Relaxed structures: Pm-3m NdB6(111) on P63/mmc V2AlC(0001)

1 cell of NdB6(111) on 4 of V2AlC(0001), with [1-10] along [11-20]; the film is strained by −1.2% and −1.2% in the plane and +0.8% along its normal. The learned potential PET-MAD placed the film on the substrate, for up to three pairs of terminations. DFT then relaxed up to 6 Å on each side of the interface, with the rest of the substrate held and the rest of the film rigid, and the same atoms of each slab alone.

The interface (8 Al, 30 B, 8 C, 5 Nd and 16 V atoms), relaxed in r2SCAN+rVV10:
67
Lattice="5.7595 0 0 -2.8797 4.9878 0 0 0 38.4" pbc="T T F"
Al 0.002 1.667 7.499
Al 2.881 1.667 7.499
Al -1.438 4.161 7.499
Al 1.441 4.161 7.499
V 1.441 0.833 9.703
V 4.32 0.833 9.703
V 0.001 3.327 9.703
V 2.881 3.327 9.703
C 0 0.004 10.827
C 2.88 0.004 10.827
C -1.44 2.497 10.827
C 1.44 2.497 10.827
V 0 1.665 11.959
V 2.88 1.665 11.959
V -1.44 4.159 11.959
V 1.44 4.159 11.959
Al 1.44 0.831 14.107
Al 4.32 0.831 14.107
Al 0 3.325 14.107
Al 2.88 3.325 14.107
V -0.029 1.646 16.263
V 2.911 1.646 16.261
V -1.442 4.159 16.261
V 1.441 4.191 16.263
C 1.44 2.495 17.32
C 2.905 0.016 17.407
C 5.734 0.016 17.41
C 4.32 2.466 17.407
V 1.441 0.859 18.416
V 0.019 3.315 18.414
V 2.858 3.313 18.416
V 4.318 0.834 18.859
B 0.552 1.984 20.201
B 2.324 1.986 20.203
B 1.438 3.521 20.201
Nd -1.444 4.16 21.068
B -0.553 1.349 21.289
B 3.428 1.348 21.29
B 1.435 4.795 21.289
B 3.445 0.334 22.737
B 5.186 0.331 22.735
B 4.318 1.841 22.737
Nd 1.437 2.498 23.056
B -1.444 3.15 23.749
B -2.321 4.665 23.749
B -0.571 4.67 23.749
B 1.428 0.182 25.175
B -0.574 3.664 25.175
B 3.442 3.655 25.176
Nd 4.313 0.838 25.636
B 1.423 1.499 26.16
B 0.569 3.01 26.161
B 2.305 2.993 26.161
B 0.558 2.003 27.604
B 2.299 1.995 27.605
B 1.435 3.507 27.603
Nd -1.444 4.16 28.067
B -0.59 1.338 28.6
B 3.449 1.333 28.602
B 1.435 4.833 28.599
B 3.462 0.345 30.08
B 5.166 0.347 30.078
B 4.312 1.818 30.084
Nd 1.427 2.499 30.431
B -1.446 3.238 30.857
B -2.247 4.624 30.853
B -0.643 4.623 30.86

The strained slab of Pm-3m NdB6(111) alone (30 B and 5 Nd atoms), relaxed in r2SCAN+rVV10:
35
Lattice="5.7595 0 0 -2.8797 4.9878 0 0 0 24" pbc="T T F"
B 0.619 2.044 6.792
B 2.23 2.046 6.798
B 1.422 3.439 6.792
Nd -1.454 4.17 7.338
B -0.589 1.344 7.621
B 3.439 1.347 7.627
B 1.425 4.835 7.621
B 3.434 0.343 9.079
B 5.177 0.34 9.079
B 4.309 1.853 9.079
Nd 1.426 2.508 9.59
B -1.452 3.158 10.086
B -2.333 4.675 10.085
B -0.577 4.68 10.086
B 1.419 0.193 11.511
B -0.583 3.674 11.512
B 3.432 3.664 11.511
Nd 4.303 0.848 11.98
B 1.413 1.509 12.504
B 0.558 3.021 12.504
B 2.295 3.003 12.505
B 0.548 2.013 13.947
B 2.289 2.005 13.948
B 1.425 3.517 13.946
Nd -1.455 4.17 14.41
B -0.6 1.348 14.944
B 3.439 1.343 14.946
B 1.425 4.843 14.942
B 3.452 0.355 16.423
B 5.155 0.357 16.422
B 4.301 1.828 16.427
Nd 1.417 2.509 16.774
B -1.456 3.248 17.2
B -2.257 4.634 17.197
B -0.654 4.633 17.203
